Relaxed structures from a DFT study of these cases:
- 1-hexyne adsorbed on amorphous HfO2 with 6.7 OH per nm²
- the reaction OH* + BuCCH → C6H9* + H2O (BuCCH = 1-hexyne) on amorphous HfO2 with 6.7 OH per nm²
- the reaction BuCCH → C6H9* + H* (by C-H scission; BuCCH = 1-hexyne) on amorphous HfO2 with 6.7 OH per nm²
- the reaction O-H* + BuCCH → O-(BuCCH·H)* (BuCCH = 1-hexyne) on amorphous HfO2 with 6.7 OH per nm²

They can include metastable forms and reference structures, such as a clean host or a free molecule. Learned potentials proposed many of the starting structures, and made any amorphous part.

A slab (C6H22Hf28O62), relaxed in r2SCAN+rVV10 with the first 49 atoms held:
118
Lattice="11.0452 0 0 -0.3012 10.8186 0 0 0 35" pbc="T T F"
H 3.936 6.808 6
O 4.147 7.473 6.655
H 0.503 1.544 7.021
H 2.618 3.776 7.005
O 1.034 0.885 7.479
O 1.971 3.436 7.627
H 6.892 8.544 7.691
O 1.544 9.102 7.869
O 9.528 8.735 8.066
Hf 3.057 7.979 8.209
H 4.377 10.627 8.22
O 2.018 6.307 8.3
O 4.565 9.685 8.311
O 6.901 8.257 8.61
Hf -0.088 9.996 8.559
O 10.165 4.413 8.75
Hf 2.333 1.742 8.914
O 4.261 1.958 8.916
Hf 1.026 4.792 8.981
H 6.879 6.044 8.958
O 9.872 0.572 9.287
O 6.962 5.309 9.578
O 7.571 2.533 9.751
Hf 8.725 8.243 9.782
O 1.72 0.124 9.932
Hf 5.617 9.168 10.042
O 1.548 3.061 10.13
Hf 8.717 4.309 10.109
O 3.958 7.954 10.117
Hf 5.618 2.347 10.356
O 9.403 6.454 10.389
O 10.53 9.066 10.431
O 5.564 0.263 10.567
Hf 8.797 1.012 10.78
O 7.66 9.826 10.836
O 0.983 5.385 10.872
O 5.046 4.194 10.951
O 6.887 7.56 10.973
O 9.74 2.813 11.216
Hf 6.206 5.764 11.69
O 1.466 8.172 11.661
Hf 0.733 10.249 11.7
Hf -0.152 6.857 11.828
Hf 0.517 3.438 11.92
O 7.726 4.499 11.956
O 4.279 2.079 12.061
O 6.846 1.814 12.203
Hf 3.387 7.977 12.179
O 5.192 9.052 12.168
O 9.959 0.165 12.261
O 0.982 1.478 12.34
O 4.175 6.115 12.331
O 2.795 10.182 12.55
Hf 5.155 0.299 12.637
O 10.289 5.036 12.586
Hf 7.385 8.693 12.748
Hf 4.028 3.998 12.78
O 9.408 8.097 12.799
O 2.084 3.89 13.154
O 6.751 6.877 13.468
O 6.699 10.458 13.49
Hf 7.473 3.13 13.605
O 5.779 4.267 13.61
O 0.451 9.905 13.727
O 0.406 6.859 13.905
Hf 10.786 1.063 13.986
O -0.071 3.153 14.218
O 3.02 8.113 14.242
O 8.858 1.732 14.261
O 4.448 0.117 14.535
Hf 10.237 5.147 14.568
O 8.279 4.716 14.813
Hf 10.167 8.602 14.754
Hf 2.251 10.084 14.76
H 5.741 4.971 14.903
O 7.92 8.745 14.858
O 3.201 5.206 15.013
Hf 7.907 0.141 15.146
O 1.563 1.223 15.07
O 6.554 1.87 15.071
O 3.892 2.844 15.215
Hf 1.865 3.324 15.15
Hf 7.461 6.678 15.37
Hf 1.936 6.793 15.364
O 9.618 10.517 15.385
O 9.491 6.832 15.59
O 0.747 5.042 15.819
O 5.836 5.411 15.822
O 0.988 8.618 15.855
Hf 4.913 1.348 16.069
O 3.104 10.704 16.707
O 6.249 10.764 16.733
H 9.548 3.031 16.813
Hf 4.189 4.687 16.826
H 6.152 9.879 17.121
O 2.364 3.572 17.23
O 2.952 6.473 17.172
C 6.972 7.508 17.4
H 2.489 10.8 17.44
H 8.398 1.949 17.602
O 5.039 2.805 17.568
H 1.679 4.126 17.623
H 7.592 4.332 17.604
C 9.081 2.788 17.772
H 9.857 5.444 17.866
H 3.09 6.951 17.992
C 8.328 3.986 18.337
C 7.672 7.003 18.28
H 5.525 3 18.374
H 9.865 2.442 18.452
O 4.966 5.298 18.542
H 5.515 6.093 18.57
C 9.255 5.133 18.727
H 7.758 3.683 19.224
C 8.512 6.363 19.283
H 9.955 4.786 19.495
H 9.239 7.087 19.664
H 7.893 6.057 20.134

A slab (C6H22Hf28O62), relaxed in r2SCAN+rVV10 with the first 49 atoms held:
118
Lattice="11.0452 0 0 -0.3012 10.8186 0 0 0 35" pbc="T T F"
H 3.936 6.808 6
O 4.146 7.474 6.655
H 0.503 1.544 7.021
H 2.618 3.776 7.005
O 1.034 0.885 7.479
O 1.971 3.436 7.627
H 6.892 8.544 7.691
O 1.544 9.102 7.87
O 9.528 8.735 8.066
Hf 3.057 7.979 8.209
H 4.377 10.627 8.22
O 2.018 6.307 8.3
O 4.565 9.685 8.312
O 6.901 8.256 8.61
Hf -0.088 9.996 8.558
O 10.165 4.413 8.75
Hf 2.333 1.742 8.914
O 4.261 1.958 8.916
Hf 1.026 4.792 8.981
H 6.879 6.044 8.958
O 9.872 0.572 9.287
O 6.962 5.309 9.578
O 7.57 2.533 9.751
Hf 8.725 8.243 9.782
O 1.72 0.124 9.932
Hf 5.617 9.168 10.042
O 1.548 3.061 10.13
Hf 8.717 4.309 10.109
O 3.958 7.954 10.117
Hf 5.618 2.347 10.356
O 9.403 6.454 10.39
O 10.53 9.066 10.431
O 5.564 0.263 10.567
Hf 8.797 1.012 10.78
O 7.66 9.826 10.836
O 0.983 5.385 10.872
O 5.046 4.194 10.951
O 6.887 7.56 10.973
O 9.74 2.813 11.216
Hf 6.206 5.764 11.69
O 1.466 8.172 11.661
Hf 0.732 10.249 11.7
Hf -0.152 6.857 11.828
Hf 0.517 3.438 11.92
O 7.726 4.499 11.956
O 4.279 2.08 12.061
O 6.846 1.814 12.203
Hf 3.387 7.977 12.179
O 5.192 9.052 12.168
O 9.958 0.168 12.262
O 0.985 1.48 12.339
O 4.177 6.117 12.334
Hf 5.154 0.299 12.637
O 10.292 5.04 12.592
O 2.794 10.185 12.55
Hf 7.387 8.697 12.744
Hf 4.033 3.993 12.788
O 9.408 8.096 12.799
O 2.084 3.911 13.151
O 6.75 6.882 13.464
O 6.701 10.461 13.482
Hf 7.477 3.132 13.6
O 5.789 4.28 13.607
O 0.45 9.905 13.728
O 0.398 6.866 13.915
Hf 10.788 1.065 13.987
O -0.066 3.156 14.215
O 3.013 8.114 14.242
O 8.861 1.738 14.274
O 4.455 0.099 14.538
Hf 10.24 5.149 14.577
O 8.285 4.712 14.811
Hf 10.163 8.601 14.757
Hf 2.25 10.086 14.761
H 5.751 4.959 14.903
O 7.921 8.749 14.853
O 6.546 1.872 15.045
O 3.208 5.221 15.028
Hf 7.904 0.143 15.14
O 1.565 1.226 15.066
Hf 1.871 3.33 15.142
O 3.894 2.845 15.157
Hf 7.457 6.665 15.353
Hf 1.932 6.799 15.371
O 9.617 10.519 15.379
O 9.482 6.835 15.61
O 0.753 5.04 15.822
O 5.848 5.404 15.822
O 0.988 8.627 15.862
Hf 4.907 1.364 16.048
O 3.1 10.728 16.708
O 6.255 10.803 16.736
Hf 4.196 4.718 16.836
H 6.167 9.918 17.133
O 2.389 3.564 17.22
O 2.942 6.484 17.187
C 6.891 7.618 17.319
H 2.782 0.026 17.433
O 5.044 2.829 17.544
H 1.702 4.106 17.623
H 9.025 9.628 17.802
H 3.07 6.969 18.005
H 5.556 3.013 18.336
C 6.951 8.095 18.448
O 4.995 5.338 18.533
H 5.524 6.146 18.577
H 0.079 8.588 18.61
C 9.331 9.775 18.842
H 9.889 10.716 18.864
H 9.73 7.664 19.147
C 10.24 8.623 19.251
H 7.484 10.762 19.316
C 8.081 9.932 19.704
C 7.194 8.671 19.762
H 10.57 8.724 20.289
H 6.25 8.912 20.261
H 7.676 7.908 20.384
H 8.361 10.191 20.73
